Relaxed crystal structures

Co3Ag3Sb4 (P4/mmm), relaxed in r2SCAN+rVV10:
{"group": "P4/mmm", "cell": {"a": 3.128, "c": 19.277}, "sites": [["Co", "1a", 0, 0, 0], ["Co", "2h", 0.5, 0.5, 0.0646], ["Ag", "1d", 0.5, 0.5, 0.5], ["Ag", "2h", 0.5, 0.5, 0.273], ["Sb", "2g", 0, 0, 0.1479], ["Sb", "2g", 0, 0, 0.3843]]}

Co3Ag3Sb4 (I-43d), relaxed in r2SCAN+rVV10:
{"group": "I-43d", "cell": {"a": 9.14}, "sites": [["Ag", "12a", 0.375, 0, 0.25], ["Co", "12b", 0.875, 0, 0.25], ["Sb", "16c", 0.0595, 0.0595, 0.0595]]}

Co3Ag3Sb4 (P3), relaxed in r2SCAN+rVV10:
{"group": "P3", "cell": {"a": 7.678, "c": 28.078}, "sites": [["Sb", "1c", "2/3", "1/3", 0], ["Sb", "3d", 0.1647, 0.325, 0.0041], ["Sb", "1b", "1/3", "2/3", 0.0924], ["Sb", "3d", 0.8332, 0.6636, 0.0934], ["Sb", "1c", "2/3", "1/3", 0.1852], ["Sb", "3d", 0.1677, 0.335, 0.1852], ["Sb", "1b", "1/3", "2/3", 0.2774], ["Sb", "3d", 0.8326, 0.6653, 0.2773], ["Sb", "1c", "2/3", "1/3", 0.3697], ["Sb", "3d", 0.1672, 0.3347, 0.3693], ["Sb", "1b", "1/3", "2/3", 0.4627], ["Sb", "3d", 0.8325, 0.6665, 0.4608], ["Sb", "1c", "2/3", "1/3", 0.5556], ["Sb", "3d", 0.168, 0.3374, 0.5506], ["Co", "1a", 0, 0, 0.0517], ["Co", "3d", 0.4985, 0.002, 0.0476], ["Co", "1a", 0, 0, 0.1406], ["Co", "3d", 0.499, -0.0008, 0.1397], ["Co", "1a", 0, 0, 0.2315], ["Co", "3d", 0.5, 0, 0.2314], ["Co", "1a", 0, 0, 0.3232], ["Co", "3d", 0.5003, 0.0004, 0.3232], ["Co", "1a", 0, 0, 0.4145], ["Co", "3d", 0.4994, -0.0017, 0.4147], ["Co", "1a", 0, 0, 0.5062], ["Co", "3d", 0.5041, 0.0063, 0.506], ["Sb", "1a", 0, 0, 0.651], ["Ag", "3d", 0.1481, 0.4297, 0.6459], ["Ag", "3d", 0.8516, 0.5641, 0.6478], ["Sb", "1b", "1/3", "2/3", 0.7321], ["Ag", "3d", 0.4786, 0.1006, 0.7343], ["Ag", "3d", 0.1941, 0.2377, 0.7351], ["Sb", "1a", 0, 0, 0.8238], ["Ag", "3d", 0.1378, 0.4282, 0.8204], ["Ag", "3d", 0.8553, 0.5643, 0.8217], ["Sb", "1b", "1/3", "2/3", 0.9031], ["Ag", "3d", 0.4783, 0.1034, 0.9096], ["Ag", "3d", 0.1867, 0.238, 0.9089]]}

Co3Sb4 (C2/m), relaxed in r2SCAN+rVV10:
{"group": "C2/m", "cell": {"a": 12.435, "b": 3.789, "c": 6.387, "beta": 122.62}, "sites": [["Co", "2a", 0, 0, 0], ["Co", "4i", 0.2515, 0, 0.236], ["Sb", "4i", 0.3856, 0.5, 0.2356], ["Sb", "4i", 0.1314, 0.5, 0.2944]]}

Co3Ag3Sb4 (C2/m), relaxed in r2SCAN+rVV10:
{"group": "C2/m", "cell": {"a": 12.376, "b": 3.909, "c": 51.542, "beta": 86.73}, "sites": [["Co", "2a", 0, 0, 0], ["Co", "4i", 0.1698, 0, 0.027], ["Co", "4i", 0.3395, 0, 0.054], ["Co", "4i", 0.509, 0, 0.0811], ["Co", "4i", 0.6788, 0, 0.108], ["Co", "4i", 0.8486, 0, 0.1349], ["Co", "4i", 0.0177, 0, 0.1623], ["Co", "4i", 0.1887, 0, 0.1885], ["Co", "4i", 0.359, 0, 0.2155], ["Co", "4i", 0.5266, 0, 0.2444], ["Co", "4i", 0.705, 0, 0.268], ["Sb", "4i", 0.6376, 0, -0.0043], ["Sb", "4i", 0.9772, 0, 0.0497], ["Sb", "4i", 0.7017, 0, 0.0583], ["Sb", "4i", 0.3163, 0, 0.1037], ["Sb", "4i", 0.0414, 0, 0.1125], ["Sb", "4i", 0.6554, 0, 0.1576], ["Sb", "4i", 0.3807, 0, 0.1661], ["Sb", "4i", -0.0025, 0, 0.2126], ["Sb", "4i", 0.7193, 0, 0.2197], ["Sb", "4i", 0.3362, 0, 0.266], ["Sb", "4i", 0.0733, 0, 0.275], ["Ag", "4i", 1.0122, 0, 0.3269], ["Sb", "4i", 0.3458, 0, 0.3246], ["Ag", "4i", 0.6759, 0, 0.323], ["Ag", "4i", 0.8345, 0, 0.3688], ["Ag", "4i", 0.1717, 0, 0.3669], ["Ag", "4i", 0.5058, 0, 0.367], ["Sb", "4i", 0.9936, 0, 0.41], ["Ag", "4i", 0.3252, 0, 0.4106], ["Ag", "4i", 0.6651, 0, 0.4102], ["Ag", "4i", 0.8464, 0, 0.4563], ["Sb", "4i", 0.1788, 0, 0.4577], ["Ag", "4i", 0.5072, 0, 0.4577], ["Ag", "2c", 0, 0, 0.5], ["Ag", "4i", 0.335, 0, 0.4985]]}

CoSb2 (P21/c), no spin, relaxed in r2SCAN+rVV10:
{"group": "P2_1/c", "cell": {"a": 6.467, "b": 6.356, "c": 6.505, "beta": 117.11}, "sites": [["Co", "4e", 0.2694, -0.0001, 0.2808], ["Sb", "4e", 0.3485, 0.3569, 0.166], ["Sb", "4e", 0.1475, 0.6396, 0.3688]]}

Co3Ag3Sb4 (P1), relaxed in r2SCAN+rVV10:
{"group": "P1", "cell": {"a": 6.45, "b": 6.483, "c": 34.365, "alpha": 91.94, "beta": 92.86, "gamma": 89.9}, "sites": [["Co", "1a", 0, 0, 0], ["Co", "1a", 0.4986, 0.514, 0.0103], ["Co", "1a", 0.7372, 0.0272, 0.0917], ["Co", "1a", 0.2457, 0.5201, 0.0815], ["Co", "1a", 0.4873, 0.0372, 0.1677], ["Co", "1a", 0.9794, 0.5396, 0.1749], ["Co", "1a", 0.2047, 0.0538, 0.2582], ["Co", "1a", 0.7065, 0.5533, 0.2547], ["Co", "1a", 0.5396, 0.0633, 0.304], ["Co", "1a", 0.0394, 0.559, 0.3045], ["Co", "1a", 0.8691, 0.069, 0.3485], ["Co", "1a", 0.3717, 0.5666, 0.3481], ["Co", "1a", 0.1991, 0.0771, 0.3945], ["Co", "1a", 0.6993, 0.5759, 0.3941], ["Co", "1a", 0.5318, 0.0835, 0.4396], ["Co", "1a", 0.0319, 0.5833, 0.4391], ["Co", "1a", 0.8642, 0.0905, 0.4845], ["Co", "1a", 0.3656, 0.592, 0.4837], ["Co", "1a", 0.1936, 0.0955, 0.5303], ["Co", "1a", 0.6946, 0.6007, 0.5307], ["Co", "1a", 0.5262, 0.1037, 0.5748], ["Co", "1a", 0.0232, 0.6035, 0.5739], ["Co", "1a", 0.8686, 0.1281, 0.6226], ["Co", "1a", 0.3667, 0.6058, 0.6162], ["Sb", "1a", 0.836, 0.6492, 0.9899], ["Sb", "1a", 0.3551, 0.8582, 0.9906], ["Sb", "1a", 0.1518, 0.3533, 0.0127], ["Sb", "1a", 0.6622, 0.1584, 0.0204], ["Sb", "1a", 0.5995, 0.6688, 0.0744], ["Sb", "1a", 0.0796, 0.879, 0.0685], ["Sb", "1a", 0.903, 0.3874, 0.1059], ["Sb", "1a", 0.3833, 0.1709, 0.1015], ["Sb", "1a", 0.3247, 0.6696, 0.1514], ["Sb", "1a", 0.8442, 0.8952, 0.1566], ["Sb", "1a", 0.6279, 0.3934, 0.1879], ["Sb", "1a", 0.1417, 0.1894, 0.1906], ["Sb", "1a", 0.0513, 0.7135, 0.2391], ["Sb", "1a", 0.5402, 0.8943, 0.2359], ["Sb", "1a", 0.3726, 0.3965, 0.2791], ["Sb", "1a", 0.8698, 0.2174, 0.2795], ["Sb", "1a", 0.7049, 0.7245, 0.3252], ["Sb", "1a", 0.2053, 0.9052, 0.3265], ["Sb", "1a", 0.0344, 0.409, 0.3712], ["Sb", "1a", 0.5341, 0.2335, 0.3715], ["Sb", "1a", 0.365, 0.7428, 0.4162], ["Sb", "1a", 0.8654, 0.9177, 0.4164], ["Sb", "1a", 0.6999, 0.425, 0.4623], ["Sb", "1a", 0.1979, 0.2488, 0.4623], ["Sb", "1a", 0.0298, 0.7566, 0.5073], ["Sb", "1a", 0.5305, 0.9324, 0.5075], ["Sb", "1a", 0.3588, 0.4374, 0.5509], ["Sb", "1a", 0.8593, 0.2612, 0.5534], ["Sb", "1a", 0.7005, 0.7759, 0.6018], ["Sb", "1a", 0.1948, 0.9473, 0.5998], ["Sb", "1a", 0.0422, 0.48, 0.6425], ["Sb", "1a", 0.5164, 0.2695, 0.6423], ["Ag", "1a", 0.43, 0.6157, 0.6923], ["Ag", "1a", 0.215, 0.0497, 0.6871], ["Ag", "1a", 0.8376, 0.2941, 0.6991], ["Ag", "1a", 0.816, 0.8379, 0.6828], ["Ag", "1a", 0.949, 0.0221, 0.7543], ["Ag", "1a", 0.1488, 0.4402, 0.7511], ["Ag", "1a", 0.3418, 0.84, 0.7556], ["Ag", "1a", 0.5264, 0.2278, 0.7486], ["Ag", "1a", 0.7424, 0.6303, 0.752], ["Ag", "1a", 0.4583, 0.5404, 0.8112], ["Ag", "1a", 0.6589, 0.9443, 0.8113], ["Ag", "1a", 0.8538, 0.3414, 0.8094], ["Ag", "1a", 0.0574, 0.7389, 0.813], ["Ag", "1a", 0.2585, 0.1481, 0.8118], ["Ag", "1a", 0.9701, 0.0577, 0.8695], ["Ag", "1a", 0.1745, 0.4516, 0.8708], ["Ag", "1a", 0.3785, 0.8551, 0.8711], ["Ag", "1a", 0.5713, 0.2512, 0.8711], ["Ag", "1a", 0.7683, 0.6492, 0.8701], ["Ag", "1a", 0.4876, 0.5533, 0.9308], ["Ag", "1a", 0.6918, 0.9739, 0.9326], ["Ag", "1a", 0.8915, 0.3533, 0.9293], ["Ag", "1a", 0.0804, 0.7695, 0.9256], ["Ag", "1a", 0.2858, 0.1673, 0.9318]]}

Co3Ag3Sb4 (Pm), relaxed in r2SCAN+rVV10:
{"group": "Pm", "cell": {"a": 6.722, "b": 3.893, "c": 54.239, "beta": 91.59}, "sites": [["Co", "1a", 0.005, 0, 0.0233], ["Co", "1b", 0.504, 0.5, 0.0216], ["Co", "1a", 0.0147, 0, 0.0695], ["Co", "1b", 0.5167, 0.5, 0.0693], ["Co", "1a", 0.0259, 0, 0.1165], ["Co", "1b", 0.5257, 0.5, 0.1165], ["Co", "1a", 0.0355, 0, 0.1638], ["Co", "1b", 0.5359, 0.5, 0.1636], ["Co", "1a", 0.0475, 0, 0.2109], ["Co", "1b", 0.5466, 0.5, 0.2105], ["Co", "1a", 0.058, 0, 0.2574], ["Co", "1b", 0.5576, 0.5, 0.2577], ["Co", "1a", 0.0674, 0, 0.3046], ["Co", "1b", 0.5677, 0.5, 0.3047], ["Co", "1a", 0.0784, 0, 0.3518], ["Co", "1b", 0.5784, 0.5, 0.3518], ["Co", "1a", 0.089, 0, 0.3989], ["Co", "1b", 0.5889, 0.5, 0.3989], ["Co", "1a", 0.0995, 0, 0.4461], ["Co", "1b", 0.5999, 0.5, 0.446], ["Co", "1a", 0.1108, 0, 0.4935], ["Co", "1b", 0.6094, 0.5, 0.4929], ["Co", "1a", 0.125, 0, 0.5412], ["Co", "1b", 0.6156, 0.5, 0.5399], ["Sb", "1a", 0.3173, 0, -0.0002], ["Sb", "1b", 0.8433, 0.5, 0.0004], ["Sb", "1a", 0.6727, 0, 0.045], ["Sb", "1b", 0.1788, 0.5, 0.046], ["Sb", "1a", 0.3545, 0, 0.0928], ["Sb", "1b", 0.8534, 0.5, 0.0929], ["Sb", "1a", 0.6981, 0, 0.1401], ["Sb", "1b", 0.1971, 0.5, 0.1401], ["Sb", "1a", 0.3749, 0, 0.1873], ["Sb", "1b", 0.8755, 0.5, 0.1873], ["Sb", "1a", 0.7154, 0, 0.234], ["Sb", "1b", 0.2204, 0.5, 0.234], ["Sb", "1a", 0.3964, 0, 0.2811], ["Sb", "1b", 0.896, 0.5, 0.281], ["Sb", "1a", 0.74, 0, 0.3283], ["Sb", "1b", 0.2397, 0.5, 0.3283], ["Sb", "1a", 0.4168, 0, 0.3753], ["Sb", "1b", 0.9168, 0.5, 0.3753], ["Sb", "1a", 0.7613, 0, 0.4224], ["Sb", "1b", 0.261, 0.5, 0.4224], ["Sb", "1a", 0.4372, 0, 0.4696], ["Sb", "1b", 0.9391, 0.5, 0.4697], ["Sb", "1a", 0.7805, 0, 0.5164], ["Sb", "1b", 0.2818, 0.5, 0.5171], ["Sb", "1a", 0.4753, 0, 0.5638], ["Sb", "1b", 0.9501, 0.5, 0.5603], ["Ag", "1a", 1.1589, 0, 0.5949], ["Sb", "1b", 0.8577, 0.5, 0.6129], ["Ag", "1a", 0.5447, 0, 0.6173], ["Ag", "1b", 0.2605, 0.5, 0.6329], ["Ag", "1a", 0.9684, 0, 0.6501], ["Ag", "1b", 0.6668, 0.5, 0.6598], ["Sb", "1a", 0.3716, 0, 0.6727], ["Ag", "1b", 1.0596, 0.5, 0.6871], ["Ag", "1a", 0.7635, 0, 0.6978], ["Ag", "1b", 0.4617, 0.5, 0.713], ["Ag", "1a", 1.1708, 0, 0.7253], ["Sb", "1b", 0.8607, 0.5, 0.7375], ["Ag", "1a", 0.5537, 0, 0.7508], ["Ag", "1b", 0.271, 0.5, 0.7635], ["Ag", "1a", 0.976, 0, 0.7762], ["Ag", "1b", 0.6689, 0.5, 0.7877], ["Ag", "1a", 0.3736, 0, 0.8004], ["Ag", "1b", 1.0907, 0.5, 0.8131], ["Sb", "1a", 0.7813, 0, 0.8265], ["Ag", "1b", 0.4742, 0.5, 0.8389], ["Ag", "1a", 0.1821, 0, 0.8507], ["Ag", "1b", 0.8832, 0.5, 0.866], ["Ag", "1a", 0.5885, 0, 0.8774], ["Sb", "1b", 0.2795, 0.5, 0.8904], ["Ag", "1a", 0.9774, 0, 0.904], ["Ag", "1b", 0.6808, 0.5, 0.915], ["Ag", "1a", 0.3957, 0, 0.9315], ["Ag", "1b", 1.1048, 0.5, 0.9424], ["Sb", "1a", 0.8021, 0, 0.9525], ["Ag", "1b", 0.4759, 0.5, 0.9689]]}

Co3Ag3Sb4 (Pm), relaxed in r2SCAN+rVV10:
{"group": "Pm", "cell": {"a": 6.536, "b": 3.829, "c": 57.297, "beta": 86.83}, "sites": [["Co", "1a", 0.992, 0, 0.0215], ["Co", "1b", 0.5117, 0.5, 0.0217], ["Co", "1a", 0.982, 0, 0.067], ["Co", "1b", 0.4759, 0.5, 0.0671], ["Co", "1a", 0.955, 0, 0.1123], ["Co", "1b", 0.4601, 0.5, 0.1123], ["Co", "1a", 0.9419, 0, 0.1573], ["Co", "1b", 0.4291, 0.5, 0.1578], ["Co", "1a", 0.903, 0, 0.2023], ["Co", "1b", 0.3819, 0.5, 0.247], ["Co", "1a", 0.8604, 0, 0.291], ["Co", "1b", 0.3394, 0.5, 0.3346], ["Co", "1a", 0.8183, 0, 0.3786], ["Co", "1b", 0.2962, 0.5, 0.4233], ["Co", "1a", 0.7795, 0, 0.4678], ["Co", "1b", 0.2914, 0.5, 0.4683], ["Co", "1a", 0.7657, 0, 0.5133], ["Co", "1b", 0.2619, 0.5, 0.5132], ["Co", "1a", 0.7401, 0, 0.5585], ["Co", "1b", 0.2431, 0.5, 0.5586], ["Co", "1a", 0.7227, 0, 0.6038], ["Co", "1b", 0.2173, 0.5, 0.6039], ["Co", "1a", 0.6873, 0, 0.6492], ["Co", "1b", 0.207, 0.5, 0.6494], ["Sb", "1a", 0.3406, 0, 0.0017], ["Sb", "1b", 0.8583, 0.5, 0.9973], ["Sb", "1a", 0.6556, 0, 0.0448], ["Sb", "1b", 0.1544, 0.5, 0.0438], ["Sb", "1a", 0.3027, 0, 0.0899], ["Sb", "1b", 0.8033, 0.5, 0.0894], ["Sb", "1a", 0.6108, 0, 0.1356], ["Sb", "1b", 0.1117, 0.5, 0.1351], ["Sb", "1a", 0.2662, 0, 0.1825], ["Sb", "1b", 0.7562, 0.5, 0.1793], ["Sb", "1a", 0.5378, 0, 0.223], ["Sb", "1b", 0.0368, 0.5, 0.2277], ["Sb", "1a", 0.2236, 0, 0.2718], ["Sb", "1b", 0.7276, 0.5, 0.2661], ["Sb", "1a", 0.4977, 0, 0.3101], ["Sb", "1b", -0.0048, 0.5, 0.3155], ["Sb", "1a", 0.1825, 0, 0.3594], ["Sb", "1b", 0.6839, 0.5, 0.3538], ["Sb", "1a", 0.4545, 0, 0.3979], ["Sb", "1b", -0.049, 0.5, 0.4025], ["Sb", "1a", 0.1272, 0, 0.4462], ["Sb", "1b", 0.6402, 0.5, 0.4431], ["Sb", "1a", 0.44, 0, 0.4905], ["Sb", "1b", 0.9395, 0.5, 0.4901], ["Sb", "1a", 0.0874, 0, 0.5359], ["Sb", "1b", 0.5871, 0.5, 0.5356], ["Sb", "1a", 0.3958, 0, 0.5816], ["Sb", "1b", 0.896, 0.5, 0.5811], ["Sb", "1a", 0.0445, 0, 0.6271], ["Sb", "1b", 0.5434, 0.5, 0.6261], ["Sb", "1a", 0.3404, 0, 0.6737], ["Sb", "1b", 0.8586, 0.5, 0.6692], ["Ag", "1a", 0.6968, 0, 0.7014], ["Ag", "1b", 0.0046, 0.5, 0.7137], ["Ag", "1a", 0.2991, 0, 0.7236], ["Ag", "1b", 0.5911, 0.5, 0.7363], ["Ag", "1a", 0.8878, 0, 0.7479], ["Ag", "1b", 0.1827, 0.5, 0.7593], ["Ag", "1a", 0.4782, 0, 0.7709], ["Ag", "1b", 0.7728, 0.5, 0.7832], ["Ag", "1a", 0.068, 0, 0.7947], ["Ag", "1b", 0.3625, 0.5, 0.8061], ["Ag", "1a", 0.6573, 0, 0.818], ["Ag", "1b", 0.9513, 0.5, 0.8298], ["Ag", "1a", 0.2472, 0, 0.8411], ["Ag", "1b", 0.5413, 0.5, 0.853], ["Ag", "1a", 0.8361, 0, 0.8648], ["Ag", "1b", 0.1306, 0.5, 0.8762], ["Ag", "1a", 0.4258, 0, 0.8878], ["Ag", "1b", 0.7204, 0.5, 0.9001], ["Ag", "1a", 0.0159, 0, 0.9116], ["Ag", "1b", 0.3107, 0.5, 0.923], ["Ag", "1a", 0.6075, 0, 0.9347], ["Ag", "1b", 0.8995, 0.5, 0.9473], ["Ag", "1a", 0.1939, 0, 0.9572], ["Ag", "1b", 0.5019, 0.5, 0.9695]]}

Co3Ag3Sb4 (Pm), relaxed in r2SCAN+rVV10:
{"group": "Pm", "cell": {"a": 6.356, "b": 3.564, "c": 57.184, "beta": 91.48}, "sites": [["Co", "1a", 0, 0, 0.0234], ["Co", "1b", 0.514, 0.5, 0.0703], ["Co", "1a", 0.0242, 0, 0.1174], ["Co", "1b", 0.5348, 0.5, 0.1642], ["Co", "1a", 0.0457, 0, 0.211], ["Co", "1b", 0.5565, 0.5, 0.2576], ["Co", "1a", 0.0672, 0, 0.3043], ["Co", "1b", 0.5781, 0.5, 0.3509], ["Co", "1a", 0.0889, 0, 0.3976], ["Co", "1b", 0.6, 0.5, 0.4444], ["Co", "1a", 0.1109, 0, 0.4912], ["Co", "1b", 0.6214, 0.5, 0.5386], ["Co", "1a", 0.1326, 0, 0.5835], ["Co", "1a", 0.1428, 0, 0.6429], ["Co", "1b", 0.4148, 0.5, 0.6484], ["Co", "1a", 0.6462, 0, 0.6507], ["Co", "1b", 0.868, 0.5, 0.642], ["Co", "1b", 0.1404, 0.5, 0.6739], ["Co", "1a", 0.3793, 0, 0.6788], ["Co", "1b", 0.6637, 0.5, 0.6797], ["Co", "1a", 0.9202, 0, 0.6786], ["Sb", "1a", 0.3501, 0, 0.0063], ["Sb", "1b", 0.9125, 0.5, 0.9927], ["Sb", "1a", 0.6575, 0, 0.0437], ["Sb", "1b", 0.15, 0.5, 0.0512], ["Sb", "1a", 0.3768, 0, 0.0979], ["Sb", "1b", 0.8733, 0.5, 0.0903], ["Sb", "1a", 0.6722, 0, 0.1369], ["Sb", "1b", 0.174, 0.5, 0.1448], ["Sb", "1a", 0.3971, 0, 0.1915], ["Sb", "1b", 0.8956, 0.5, 0.1836], ["Sb", "1a", 0.6942, 0, 0.2304], ["Sb", "1b", 0.1962, 0.5, 0.2382], ["Sb", "1a", 0.4185, 0, 0.2849], ["Sb", "1b", 0.9168, 0.5, 0.2771], ["Sb", "1a", 0.716, 0, 0.3237], ["Sb", "1b", 0.2177, 0.5, 0.3315], ["Sb", "1a", 0.4405, 0, 0.3782], ["Sb", "1b", 0.9384, 0.5, 0.3704], ["Sb", "1a", 0.7375, 0, 0.4171], ["Sb", "1b", 0.2391, 0.5, 0.425], ["Sb", "1a", 0.4622, 0, 0.4717], ["Sb", "1b", 0.9611, 0.5, 0.4638], ["Sb", "1a", 0.7573, 0, 0.5107], ["Sb", "1b", 0.2615, 0.5, 0.5184], ["Sb", "1a", 0.486, 0, 0.565], ["Sb", "1b", 0.9812, 0.5, 0.5568], ["Sb", "1a", 0.8034, 0, 0.6074], ["Sb", "1b", 0.2649, 0.5, 0.6094], ["Ag", "1b", 0.3972, 0.5, 0.714], ["Ag", "1b", 0.9366, 0.5, 0.7149], ["Ag", "1a", 0.1762, 0, 0.7418], ["Ag", "1a", 0.6705, 0, 0.738], ["Ag", "1b", 0.4387, 0.5, 0.7664], ["Ag", "1b", 0.9206, 0.5, 0.7662], ["Ag", "1a", 0.1846, 0, 0.7926], ["Ag", "1a", 0.6871, 0, 0.7931], ["Ag", "1b", 0.4408, 0.5, 0.8188], ["Ag", "1b", 0.9434, 0.5, 0.8191], ["Ag", "1a", 0.2004, 0, 0.8454], ["Ag", "1a", 0.6962, 0, 0.8454], ["Ag", "1b", 0.456, 0.5, 0.8719], ["Ag", "1b", 0.9528, 0.5, 0.8713], ["Ag", "1a", 0.2101, 0, 0.8978], ["Ag", "1a", 0.712, 0, 0.8984], ["Ag", "1b", 0.4604, 0.5, 0.9246], ["Ag", "1b", 0.975, 0.5, 0.924], ["Ag", "1a", 0.2017, 0, 0.9528], ["Ag", "1a", 0.7399, 0, 0.9499], ["Ag", "1b", 0.4913, 0.5, 0.9742]]}

Co3Ag3Sb4 (Pm), no spin, relaxed in r2SCAN+rVV10:
{"group": "Pm", "cell": {"a": 6.539, "b": 3.829, "c": 57.096, "beta": 86.71}, "sites": [["Co", "1a", 0.992, 0, 0.0215], ["Co", "1b", 0.5116, 0.5, 0.0216], ["Co", "1a", 0.9802, 0, 0.0671], ["Co", "1b", 0.4754, 0.5, 0.0671], ["Co", "1a", 0.9543, 0, 0.1124], ["Co", "1b", 0.4563, 0.5, 0.1125], ["Co", "1a", 0.9327, 0, 0.1578], ["Co", "1b", 0.432, 0.5, 0.1578], ["Co", "1a", 0.9094, 0, 0.2031], ["Co", "1b", 0.4097, 0.5, 0.2031], ["Co", "1a", 0.887, 0, 0.2485], ["Co", "1b", 0.3865, 0.5, 0.2485], ["Co", "1a", 0.8633, 0, 0.2938], ["Co", "1b", 0.3643, 0.5, 0.2939], ["Co", "1a", 0.8427, 0, 0.3392], ["Co", "1b", 0.339, 0.5, 0.3392], ["Co", "1a", 0.8123, 0, 0.3842], ["Co", "1b", 0.3245, 0.5, 0.3848], ["Co", "1a", 0.8071, 0, 0.4294], ["Co", "1b", 0.2839, 0.5, 0.4742], ["Co", "1a", 0.762, 0, 0.5183], ["Co", "1b", 0.24, 0.5, 0.5622], ["Co", "1a", 0.7174, 0, 0.6065], ["Co", "1b", 0.2008, 0.5, 0.6514], ["Sb", "1a", 0.3404, 0, 0.0016], ["Sb", "1b", 0.8592, 0.5, 0.9971], ["Sb", "1a", 0.6548, 0, 0.0448], ["Sb", "1b", 0.1537, 0.5, 0.0439], ["Sb", "1a", 0.3016, 0, 0.0898], ["Sb", "1b", 0.8018, 0.5, 0.0895], ["Sb", "1a", 0.6089, 0, 0.1352], ["Sb", "1b", 0.1088, 0.5, 0.135], ["Sb", "1a", 0.2559, 0, 0.1805], ["Sb", "1b", 0.756, 0.5, 0.1804], ["Sb", "1a", 0.5631, 0, 0.2258], ["Sb", "1b", 0.0631, 0.5, 0.2258], ["Sb", "1a", 0.2105, 0, 0.2712], ["Sb", "1b", 0.7102, 0.5, 0.2711], ["Sb", "1a", 0.517, 0, 0.3167], ["Sb", "1b", 0.0175, 0.5, 0.3166], ["Sb", "1a", 0.1645, 0, 0.3625], ["Sb", "1b", 0.6646, 0.5, 0.3619], ["Sb", "1a", 0.4651, 0, 0.4095], ["Sb", "1b", -0.0243, 0.5, 0.4063], ["Sb", "1a", 0.1515, 0, 0.4502], ["Sb", "1b", 0.6482, 0.5, 0.4547], ["Sb", "1a", 0.4181, 0, 0.499], ["Sb", "1b", 0.9193, 0.5, 0.4934], ["Sb", "1a", 0.1054, 0, 0.5375], ["Sb", "1b", 0.6041, 0.5, 0.5428], ["Sb", "1a", 0.3753, 0, 0.5866], ["Sb", "1b", 0.8755, 0.5, 0.5816], ["Sb", "1a", 0.066, 0, 0.6256], ["Sb", "1b", 0.5548, 0.5, 0.6307], ["Sb", "1a", 0.3089, 0, 0.6763], ["Sb", "1b", 0.8401, 0.5, 0.6673], ["Ag", "1a", 0.6956, 0, 0.6995], ["Ag", "1b", 0.021, 0.5, 0.7108], ["Ag", "1a", 0.3073, 0, 0.7247], ["Ag", "1b", 0.6044, 0.5, 0.7351], ["Ag", "1a", 0.8977, 0, 0.746], ["Ag", "1b", 0.1896, 0.5, 0.759], ["Ag", "1a", 0.4893, 0, 0.7701], ["Ag", "1b", 0.7833, 0.5, 0.7821], ["Ag", "1a", 0.0764, 0, 0.7941], ["Ag", "1b", 0.3717, 0.5, 0.8055], ["Ag", "1a", 0.6661, 0, 0.8171], ["Ag", "1b", 0.9593, 0.5, 0.8293], ["Ag", "1a", 0.2548, 0, 0.8406], ["Ag", "1b", 0.5488, 0.5, 0.8524], ["Ag", "1a", 0.8425, 0, 0.8643], ["Ag", "1b", 0.1367, 0.5, 0.8758], ["Ag", "1a", 0.4311, 0, 0.8873], ["Ag", "1b", 0.725, 0.5, 0.8996], ["Ag", "1a", 0.02, 0, 0.9111], ["Ag", "1b", 0.3151, 0.5, 0.9227], ["Ag", "1a", 0.6112, 0, 0.9344], ["Ag", "1b", 0.9022, 0.5, 0.947], ["Ag", "1a", 0.1966, 0, 0.9568], ["Ag", "1b", 0.5036, 0.5, 0.9693]]}

Co3Ag3Sb4 (P21/m), relaxed in r2SCAN+rVV10:
{"group": "P2_1/m", "cell": {"a": 6.591, "b": 3.83, "c": 28.601, "beta": 91.87}, "sites": [["Co", "2e", 0.2193, 0.25, 0.2296], ["Co", "2e", 0.219, 0.25, 0.3203], ["Co", "2e", 0.2387, 0.25, 0.4096], ["Co", "2e", 0.2488, 0.25, 0.5001], ["Co", "2e", 0.2647, 0.25, 0.5904], ["Co", "2e", 0.2696, 0.25, 0.6818], ["Ag", "2e", 0.155, 0.25, 0.0105], ["Ag", "2e", 0.3068, 0.25, 0.8699], ["Ag", "2e", 0.3619, 0.25, 0.1044], ["Ag", "2e", 0.5413, 0.25, 0.9638], ["Ag", "2e", 0.7606, 0.25, 0.0589], ["Ag", "2e", 0.9369, 0.25, 0.9199], ["Sb", "2e", 0.5612, 0.25, 0.1926], ["Sb", "2e", 0.5661, 0.25, 0.3635], ["Sb", "2e", 0.59, 0.25, 0.5451], ["Sb", "2e", 0.6146, 0.25, 0.7233], ["Sb", "2e", 0.879, 0.25, 0.2703], ["Sb", "2e", 0.9018, 0.25, 0.8227], ["Sb", "2e", 0.9097, 0.25, 0.4543], ["Sb", "2e", 0.9362, 0.25, 0.6358]]}
